Relaxed structures: P42/mnm RuO2(100) on Im-3m Mo(110)

1 cell of RuO2(100) on 2 of Mo(110), with [001] along [001]; the film is strained by +1.2% and −0.4% in the plane and −0.8% along its normal. The learned potential PET-MAD placed the film on the substrate, for up to three pairs of terminations. DFT then relaxed up to 6 Å on each side of the interface, with the rest of the substrate held and the rest of the film rigid, and the same atoms of each slab alone.

The interface (12 Mo, 12 O and 6 Ru atoms), relaxed in r2SCAN+rVV10:
30
Lattice="1.818 2.571 0 -3.6359 2.571 0 0 0 38.4" pbc="T T F"
Mo -1.819 1.288 6.598
Mo 0.908 1.288 6.598
Mo 0 0 8.718
Mo -0.909 2.571 8.718
Mo -1.818 1.286 10.944
Mo 0.909 1.285 10.944
Mo -0.908 2.568 13.158
Mo -1.81 5.135 13.162
Mo 0.897 1.292 15.362
Mo 0.006 3.85 15.397
Mo -1.812 5.134 17.509
Mo -1.027 2.651 17.683
O 0.602 3.427 18.893
Ru 0.681 1.442 19.692
O -1.294 4.767 20.503
O -0.413 2.216 21.159
Ru -0.235 4.018 21.951
O -1.867 3.244 22.803
O 0.867 3.239 23.306
Ru 0.653 1.463 24.169
O -1.395 4.838 25.061
O -0.488 2.273 25.479
Ru -0.246 4.018 26.381
O -1.836 3.215 27.255
O 0.892 3.216 27.729
Ru 0.673 1.443 28.609
O -1.365 4.811 29.483
O -0.431 2.219 29.989
Ru -0.304 4.059 30.842
O -1.669 3.096 31.758

The strained slab of P42/mnm RuO2(100) alone (12 O and 6 Ru atoms), relaxed in r2SCAN+rVV10:
18
Lattice="1.818 2.571 0 -3.6359 2.571 0 0 0 26.88" pbc="T T F"
O 1.097 3.076 6.947
Ru 0.616 1.488 7.881
O -1.322 4.787 8.742
O -0.448 2.24 9.247
Ru -0.228 4.013 10.113
O -1.842 3.226 10.984
O 0.885 3.226 11.465
Ru 0.663 1.455 12.341
O -1.383 4.829 13.228
O -0.476 2.264 13.646
Ru -0.234 4.009 14.548
O -1.824 3.207 15.421
O 0.904 3.207 15.895
Ru 0.685 1.434 16.776
O -1.353 4.802 17.649
O -0.419 2.211 18.155
Ru -0.293 4.05 19.008
O -1.657 3.087 19.924
